Relaxed surfaces of KBiO3 (Pn-3)

Miller indices refer to the conventional cell with roughly a = 10.1 Å. A slab's termination, or an adsorbate's site, needn't be the most stable one. Unless it was free, the lattice is the bulk crystal's, which may come from another functional.

A (111) slab (24 Bi, 24 K and 72 O atoms), relaxed in r2SCAN with the first 44 atoms held:
120
Lattice="14.1957 0 0 7.0979 12.2939 0 0 0 26.7152" pbc="T T F"
Bi 8.233 0.655 11.949
Bi 3.549 4.836 11.949
Bi 9.512 6.802 11.949
K 14.196 2.553 11.973
K 9.309 11.017 11.973
K 19.082 11.017 11.973
O 9.118 2.534 12.142
O 4.734 3.13 12.142
O 7.442 6.629 12.142
O 11.639 6.72 12.066
O 16.753 6.72 12.066
O 14.196 11.148 12.066
O 4.427 0.174 12.578
O 11.831 3.746 12.578
O 5.036 8.373 12.578
O 16.216 3.945 13.14
K 7.098 4.098 13.065
O 9.504 8.572 13.14
O 16.867 12.071 13.14
O 13.851 5.616 13.575
O 16.602 9.188 13.575
O 12.133 9.784 13.575
O 7.098 1.145 13.686
O 4.541 5.574 13.686
O 9.655 5.574 13.686
Bi 11.782 5.492 13.803
Bi 17.745 7.457 13.803
Bi 13.061 11.639 13.803
K 3.549 2.049 14.325
K 10.647 2.049 14.325
K 7.098 8.196 14.325
K 14.196 8.196 14.325
Bi 15.331 4.753 14.847
Bi 10.647 8.934 14.847
Bi 16.61 10.9 14.847
O 14.196 2.953 14.964
O 9.655 10.818 14.964
O 18.737 10.818 14.964
O 16.258 6.608 15.074
O 11.789 7.204 15.074
O 14.54 10.776 15.074
O 5.078 0.153 15.51
O 11.524 4.321 15.51
O 4.691 7.82 15.51
O 2.729 0.758 7.498
O 12.175 1.985 7.498
O 6.389 9.552 7.498
O 14.178 5.082 7.753
O 16.902 9.738 7.753
O 11.508 9.768 7.753
K 0 0 7.984
Bi 13.25 3.447 8.336
Bi 18.781 9.751 8.336
Bi 10.556 11.39 8.336
K 17.345 6.276 8.544
K 10.959 6.429 8.544
K 14.284 11.883 8.544
Bi 10.585 0.878 8.882
Bi 2.565 2.688 8.882
Bi 8.143 8.728 8.882
O 4.733 2.578 9.172
O 9.597 2.81 9.172
O 6.963 6.906 9.172
O 14.558 2.311 9.366
O 8.918 10.824 9.366
O 19.111 11.452 9.366
K 7.098 4.098 9.467
O 12.156 4.422 9.772
O 18.483 8.317 9.772
O 11.947 11.849 9.772
O 16.569 4.426 10.299
O 9.744 8.026 10.299
O 16.274 12.137 10.299
O 2.671 1.411 10.579
O 11.638 1.608 10.579
O 6.984 9.275 10.579
O 6.815 1.525 10.687
O 9.468 5.139 10.687
O 5.011 5.63 10.687
Bi 4.757 1.412 10.882
Bi 10.594 3.414 10.882
K 14.257 5.725 10.944
Bi 5.942 7.468 10.882
K 12.025 9.379 10.944
K 16.305 9.485 10.944
K 0 0 15.318
O 9.483 0.403 16
O 2.706 3.88 16
O 9.105 8.011 16
O 14.207 5.211 16.638
O 11.605 9.679 16.638
O 16.775 9.698 16.638
O 2.152 0.952 16.653
K 7.044 1.411 16.662
O 12.295 1.387 16.653
Bi 13.072 3.391 16.707
K 9.452 5.395 16.662
K 4.798 5.488 16.662
Bi 18.919 9.625 16.707
O 6.847 9.954 16.653
Bi 10.597 11.571 16.707
Bi 10.562 0.697 17.728
Bi 2.42 2.798 17.728
Bi 8.311 8.799 17.728
K 16.206 6.599 17.809
K 11.808 7.253 17.809
K 14.573 10.735 17.809
O 4.483 1.786 17.96
O 10.408 2.989 17.96
O 6.403 7.519 17.96
O 14.559 2.637 18.095
O 9.2 10.661 18.095
O 18.828 11.289 18.095
O 4.482 0.451 18.328
O 11.564 3.656 18.328
O 5.247 8.187 18.328
K 0 0 18.624
O 8.899 0.45 18.775
O 3.038 4.362 18.775
O 9.356 7.482 18.775

A (100) slab (24 Bi, 24 K and 72 O atoms), relaxed in r2SCAN:
120
Lattice="10.0379 0 0 0 10.0379 0 0 0 36.3901" pbc="T T F"
K 2.157 1.695 7.531
O 4.705 1.607 7.702
O 4.974 8.403 7.662
K 6.616 2.924 8.717
K 3.178 7.099 8.804
Bi 5 10.005 8.832
O 7.131 0.262 8.918
O 2.816 9.796 9.039
O 0 -0.001 9.208
O 1.624 2.234 10.332
O 1.249 5.097 10.278
Bi 8.394 0.035 10.481
O 8.455 2.252 10.454
Bi 1.571 0.027 10.61
O 4.968 1.408 10.588
O 8.621 5.029 10.644
O 1.516 7.874 10.648
O 5.005 8.636 10.627
O 8.329 7.904 10.656
Bi 0.027 3.437 10.787
Bi 9.931 6.672 10.846
O 9.988 0.126 11.966
K 6.39 6.586 12.032
Bi 5.019 0.026 12.128
K 3.523 3.326 12.067
O 7.176 0.068 12.173
O 2.836 0.108 12.268
O 0.149 3.39 12.825
O 0.035 6.663 12.883
K 7.474 2.576 13.039
K 2.608 7.552 13.123
O 5.004 1.631 13.512
O 5.112 8.448 13.506
O 2.166 4.995 14.02
O 7.991 5.048 14.019
K 8.364 8.551 13.988
K 1.636 1.525 14.217
Bi 0.056 5.021 14.196
O 5.077 5.019 14.259
Bi 5.078 1.608 15.626
O 6.73 2.893 15.642
O 6.721 7.148 15.624
Bi 5.072 8.438 15.625
O 3.666 0.003 15.684
O 6.482 0.001 15.665
O 3.426 2.895 15.662
O 0.073 3.599 15.742
Bi 3.475 5.018 15.669
Bi 6.684 5.023 15.669
O 3.424 7.148 15.665
O 0.052 6.422 15.762
O 5.081 5.018 17.069
K 8.512 1.585 17.231
K 1.624 8.47 17.229
O 7.966 4.977 17.328
O 2.198 5.058 17.33
Bi 0.065 5.014 17.372
O 5.132 1.653 17.765
O 5.053 8.376 17.769
K 7.637 7.565 18.14
K 2.618 2.546 18.25
O 0.034 3.357 18.621
O 0.113 6.672 18.626
Bi 5.084 10.033 19.018
O 7.217 0.039 19.06
O 2.947 9.996 19.062
K 6.643 3.451 19.161
K 3.494 6.604 19.159
O 0.062 -0.001 19.321
O 5.071 1.403 20.628
O 5.092 8.618 20.648
Bi 1.665 0.004 20.721
Bi 8.494 -0.001 20.721
O 8.443 2.129 20.725
O 1.463 5.02 20.725
O 8.685 5.022 20.706
O 1.711 7.912 20.748
O 8.445 7.913 20.728
O 1.702 2.129 20.766
Bi 0.053 3.419 20.765
Bi 0.059 6.627 20.764
O 0.058 0.001 22.131
Bi 5.075 0.002 22.194
K 6.655 6.544 22.173
O 2.972 0.029 22.371
K 3.345 3.532 22.403
O 7.185 10.013 22.37
O 0.093 3.429 22.884
O 10.023 6.65 22.878
K 7.627 2.533 23.268
K 2.455 7.595 23.351
O 5.054 1.644 23.507
O 5.168 8.409 23.565
O 7.855 5.127 24.122
O 2.157 5.087 24.217
Bi 0 5.045 24.262
K 8.542 8.345 24.323
K 1.371 1.567 24.358
O 4.969 5.145 24.425
Bi 4.912 1.653 25.545
Bi 5.046 8.456 25.604
O 3.602 0.01 25.746
O 3.31 2.885 25.734
O 6.535 2.855 25.742
O 10.024 3.617 25.763
Bi 6.59 5.046 25.78
O 9.987 6.427 25.802
Bi 3.375 5.054 25.909
O 3.436 7.271 25.936
O 6.268 0.078 26.112
O 6.643 7.253 26.058
O 5.019 5.018 27.182
O 7.835 4.777 27.352
O 2.113 5.281 27.472
K 8.197 2.08 27.586
Bi 10.018 4.986 27.558
K 1.597 7.943 27.673
O 9.993 3.385 28.728
O 9.724 6.626 28.688
K 7.176 6.714 28.859

A (211) slab (36 Bi, 36 K and 108 O atoms), relaxed in r2SCAN with the first 60 atoms held:
180
Lattice="14.1957 0 0 0 17.3861 0 0 0 27.3931" pbc="T T F"
K 3.549 10.142 11.878
K 10.647 10.142 11.878
O 12.133 16.687 12.339
O 6.754 5.096 12.409
K 7.098 7.79 12.382
O 12.176 7.959 12.363
O 6.754 13.755 12.36
Bi 4.684 4.869 12.533
O 2.557 4.985 12.451
O 11.639 4.985 12.451
Bi 4.684 13.562 12.533
O 2.557 13.679 12.451
O 11.639 13.679 12.451
K 2.211 1.995 12.65
K 11.984 1.995 12.65
O 7.098 2.088 12.782
O 7.098 10.781 12.782
O 2.407 16.687 12.935
O 2.364 7.959 12.959
Bi 10.647 6.722 13.188
Bi 10.647 15.415 13.188
Bi 8.233 3.824 13.272
Bi 8.233 12.517 13.272
O 9.462 8.395 13.575
O 9.504 17.122 13.551
O 5.036 0.298 13.75
O 4.427 3.162 13.704
O 5.078 8.957 13.774
O 4.427 11.889 13.753
K 0 5.606 13.927
K 0 8.882 13.927
K 0 15.937 13.927
K 7.098 15.937 13.927
O 9.769 2.599 14.101
O 9.118 5.532 14.08
O 9.16 14.19 14.104
O 9.769 11.327 14.15
O 4.734 6.094 14.279
O 4.691 14.752 14.303
Bi 5.963 1.971 14.582
Bi 5.963 10.664 14.582
Bi 3.549 7.766 14.665
Bi 3.549 16.459 14.665
O 11.831 6.529 14.894
O 11.789 15.188 14.919
O 7.098 3.708 15.072
O 7.098 12.401 15.072
K 2.211 12.494 15.204
K 11.984 12.494 15.204
Bi 9.512 0.927 15.321
Bi 9.512 9.62 15.321
O 2.557 0.81 15.403
O 11.639 0.81 15.403
O 7.442 9.392 15.445
O 2.557 9.503 15.403
O 11.639 9.503 15.403
O 7.442 0.734 15.494
O 2.02 6.529 15.491
K 7.098 6.698 15.471
O 2.062 15.188 15.515
O 11.047 10.351 7.028
O 10.758 1.474 7.059
K 10.629 7.212 7.743
K 10.467 16.074 7.816
O 4.729 4.39 7.992
O 4.699 13.343 7.96
K 3.828 15.905 7.973
O 2.804 1.829 8.111
K 4.083 7.03 8.136
O 2.831 10.74 8.097
K 0.036 14.128 8.092
O 13.912 2.227 8.153
K 9.031 11.351 8.423
O 14.115 11.455 8.421
Bi 11.924 1.946 8.545
O 13.899 8.719 8.503
Bi 12.316 10.481 8.517
O 0.055 16.78 8.694
O 9.648 4.984 8.792
O 9.496 13.826 8.8
Bi 3.37 3.665 9.229
Bi 3.42 12.5 9.224
Bi 1.196 1.097 9.28
Bi 1.273 9.97 9.316
K 14.135 4.612 9.444
O 2.404 5.534 9.417
O 2.306 14.272 9.397
O 12.156 6.235 9.626
O 11.431 9.004 9.649
O 12.197 14.831 9.622
O 11.49 0.309 9.69
K 7.084 4.427 9.658
K 6.915 13.806 9.8
O 2.573 8.415 9.916
O 11.585 11.857 9.906
O 11.85 3.247 10.107
O 2.693 17.172 10.071
O 1.744 2.872 10.304
Bi 10.575 4.955 10.546
Bi 13.035 7.873 10.509
O 1.948 11.569 10.473
Bi 10.565 13.666 10.504
Bi 13.075 16.505 10.515
O 4.657 3.449 10.84
O 4.767 12.301 10.772
O 14.15 0.883 10.997
O 14.118 9.652 10.991
O 4.532 6.552 11.204
Bi 2.416 6.714 11.217
O 4.528 15.26 11.213
Bi 2.405 15.426 11.235
K 5.03 0.783 11.257
K 9.2 0.846 11.281
O 0.347 6.608 11.251
O 9.64 6.666 11.348
O 9.095 12.365 11.338
K 13.921 12.644 11.339
O 0.343 15.227 11.332
O 9.664 15.394 11.325
O 9.136 3.601 11.387
K 3.967 4.496 16.14
K 10.294 4.513 16.092
K 14.155 1.833 16.362
O 5.103 2.085 16.508
O 4.573 7.866 16.514
O 13.895 7.901 16.53
O 5.043 10.888 16.457
O 13.833 16.607 16.533
O 9.677 7.928 16.609
O 4.491 16.599 16.607
O 9.658 16.583 16.556
Bi 11.817 7.771 16.656
K 4.947 13.717 16.731
K 9.172 13.82 16.709
Bi 11.765 16.453 16.692
O 0.026 4.897 16.786
O 0.078 13.616 16.826
O 9.44 2.179 17.022
O 9.55 11.05 16.975
O 2.267 2.707 17.201
Bi 3.461 0.944 17.277
O 12.135 3.114 17.332
Bi 3.538 9.563 17.274
Bi 1.148 6.579 17.376
Bi 1.143 15.353 17.402
O 12.477 11.596 17.492
O 11.53 14.632 17.698
O 2.363 11.233 17.767
O 11.578 6.078 17.884
K 7.269 1.215 18.103
K 7.221 10.222 18.203
O 2.696 14.144 18.218
O 1.944 17.142 18.183
O 2.678 5.364 18.292
O 2.136 8.211 18.271
O 11.845 0.356 18.434
O 11.827 8.951 18.429
K 0.084 9.873 18.399
Bi 13.029 4.608 18.53
Bi 10.789 2.142 18.629
Bi 10.861 10.825 18.589
Bi 13.021 13.372 18.554
Bi 2.288 3.487 19.099
O 14.121 15.113 19.143
O 3.814 1.789 19.178
O 0.059 6.204 19.217
O 4.649 9.723 19.224
O 0.273 3.133 19.322
Bi 2.362 12.502 19.431
O 4.776 11.008 19.597
O 0.299 12.28 19.609
K 10.184 7.444 19.746
O 11.431 12.567 19.715
K 14.04 0.316 19.813
O 11.63 3.822 19.846
O 9.483 10.062 19.787
O 9.315 1.822 19.881
K 2.425 6.69 20.565
O 2.939 4.015 20.903
K 4.685 2.314 21.469

A (110) slab (24 Bi, 24 K and 72 O atoms), relaxed in r2SCAN with the first 36 atoms held:
120
Lattice="10.0379 0 0 0 14.1957 0 0 0 28.965" pbc="T T F"
O 5.049 0.344 12.551
O 10.008 7.442 12.551
O 0 2.557 12.665
O 5.019 4.541 12.665
O 5.019 9.655 12.665
O 0 11.639 12.665
Bi 5.019 2.414 12.808
O 7.151 2.364 12.816
Bi 0 9.512 12.808
O 7.906 9.462 12.816
O 2.887 2.407 12.858
O 2.132 9.504 12.858
K 8.474 0 13.011
K 6.583 7.098 13.011
O 1.645 5.036 13.202
O 8.392 5.078 13.16
O 3.373 12.133 13.202
O 6.664 12.176 13.16
Bi 0 5.963 14.087
Bi 5.019 13.061 14.087
O 4.989 2.671 14.878
O 0.03 9.769 14.878
O 3.616 0 15.222
O 6.422 0 15.222
K 1.564 2.211 15.222
K 7.528 3.549 15.222
K 3.455 4.886 15.222
O 1.403 7.098 15.222
O 8.635 7.098 15.222
K 3.455 9.309 15.222
K 7.528 10.647 15.222
K 1.564 11.984 15.222
O 0.03 4.427 15.566
O 4.989 11.524 15.566
Bi 5.019 1.135 16.357
Bi 0 8.233 16.357
O 2.535 0.035 7.386
O 2.484 7.133 7.386
O 9.99 2.471 7.629
O 5.066 9.569 7.629
K 7.6 3.64 8.077
K 7.457 10.738 8.077
K 1.641 4.652 8.263
K 3.378 11.75 8.263
K 3.745 2.074 8.499
O 5.062 4.351 8.478
O 3.201 6.915 8.489
K 1.274 9.172 8.499
O 9.995 11.449 8.478
O 1.818 14.013 8.489
Bi 0.111 1.248 9.207
Bi 4.908 8.346 9.207
O 8.402 2.013 10.121
O 6.655 9.111 10.121
O 1.714 2.123 10.156
O 3.305 9.221 10.156
K 6.541 0.009 10.477
Bi 5.048 4.643 10.456
O 2.91 4.705 10.543
O 7.203 4.735 10.509
K 8.516 7.106 10.477
Bi 10.009 11.741 10.456
O 2.109 11.803 10.543
O 7.854 11.833 10.509
O 5.153 6.76 10.624
O 9.904 13.858 10.624
O 5.065 2.493 10.721
O 0.014 4.517 10.664
O 9.992 9.591 10.721
O 5.005 11.615 10.664
Bi 8.435 3.531 11.659
Bi 1.621 3.57 11.7
K 2.608 7.092 11.735
Bi 6.622 10.629 11.659
Bi 3.398 10.668 11.7
K 2.411 14.19 11.735
O 3.379 2.036 17.29
O 6.659 2.015 17.307
O 1.64 9.134 17.29
O 8.397 9.113 17.307
Bi 0.008 4.691 17.606
O 2.133 4.656 17.628
O 7.925 4.672 17.63
K 6.677 7.05 17.649
O 2.886 11.753 17.628
Bi 5.011 11.789 17.606
O 7.132 11.77 17.63
K 8.379 14.148 17.649
O 10.036 2.516 17.748
O 5.021 9.614 17.748
O 5.029 4.534 17.857
O 10.004 6.747 17.896
O 10.028 11.632 17.857
O 5.053 13.844 17.896
Bi 3.425 3.517 18.835
Bi 6.649 3.524 18.821
K 2.494 7.048 18.844
Bi 1.593 10.614 18.835
Bi 8.408 10.622 18.821
K 2.525 14.146 18.844
O 10.012 4.534 19.736
O 5.045 11.632 19.736
Bi 10.036 2.428 19.803
O 5.051 2.545 19.806
Bi 5.021 9.525 19.803
O 10.006 9.643 19.806
O 0.011 0.33 19.936
O 5.008 7.428 19.936
O 7.932 2.272 19.96
O 2.092 2.354 19.992
O 7.125 9.37 19.96
O 2.927 9.452 19.992
O 3.43 5.01 20.343
O 6.726 5.102 20.263
K 8.879 7.091 20.278
O 1.589 12.108 20.343
O 8.33 12.2 20.263
K 6.178 14.189 20.278
Bi 5.072 5.809 21.249
Bi 9.985 12.907 21.249
